Relaxed crystal structures

Ba2CaReO6 (Fm-3m), relaxed in PBE:
{"group": "Fm-3m", "cell": {"a": 8.431}, "sites": [["Ba", "8c", 0.25, 0.25, 0.25], ["Ca", "4a", 0, 0, 0], ["Re", "4b", 0.5, 0.5, 0.5], ["O", "24e", 0.2712, 0, 0]]}

Ba2LuPaO6 (Fm-3m), relaxed in PBE:
{"group": "Fm-3m", "cell": {"a": 8.778}, "sites": [["Ba", "8c", 0.25, 0.25, 0.25], ["Lu", "4a", 0, 0, 0], ["Pa", "4b", 0.5, 0.5, 0.5], ["O", "24e", 0.2519, 0, 0]]}

Ba2ScPaO6 (Fm-3m), relaxed in PBE:
{"group": "Fm-3m", "cell": {"a": 8.609}, "sites": [["Ba", "8c", 0.25, 0.25, 0.25], ["Sc", "4a", 0, 0, 0], ["Pa", "4b", 0.5, 0.5, 0.5], ["O", "24e", 0.247, 0, 0]]}

ScAlAc2O6 (Fm-3m), relaxed in PBE:
{"group": "Fm-3m", "cell": {"a": 7.99}, "sites": [["Ac", "8c", 0.25, 0.25, 0.25], ["Sc", "4a", 0, 0, 0], ["Al", "4b", 0.5, 0.5, 0.5], ["O", "24e", 0.2596, 0, 0]]}

Ac2O3 (P-3m1), relaxed in PBE:
{"group": "P-3m1", "cell": {"a": 4.1, "c": 6.381}, "sites": [["Ac", "2d", "1/3", "2/3", 0.2468], ["O", "2d", "1/3", "2/3", 0.6435], ["O", "1a", 0, 0, 0]]}

Ra2ScPaO6 (Fm-3m), relaxed in PBE:
{"group": "Fm-3m", "cell": {"a": 8.684}, "sites": [["Ra", "8c", 0.25, 0.25, 0.25], ["Sc", "4a", 0, 0, 0], ["Pa", "4b", 0.5, 0.5, 0.5], ["O", "24e", 0.2476, 0, 0]]}

Ba2PaHfO6 (Fm-3m), relaxed in PBE:
{"group": "Fm-3m", "cell": {"a": 8.706}, "sites": [["Ba", "8c", 0.25, 0.25, 0.25], ["Hf", "4a", 0, 0, 0], ["Pa", "4b", 0.5, 0.5, 0.5], ["O", "24e", 0.2414, 0, 0]]}

PaO2 (Fm-3m), relaxed in PBE:
{"group": "Fm-3m", "cell": {"a": 5.455}, "sites": [["Pa", "4a", 0, 0, 0], ["O", "8c", 0.25, 0.25, 0.25]]}

La2MgHfO6 (Fm-3m), relaxed in PBE:
{"group": "Fm-3m", "cell": {"a": 8.081}, "sites": [["La", "8c", 0.25, 0.25, 0.25], ["Mg", "4a", 0, 0, 0], ["Hf", "4b", 0.5, 0.5, 0.5], ["O", "24e", 0.2474, 0, 0]]}
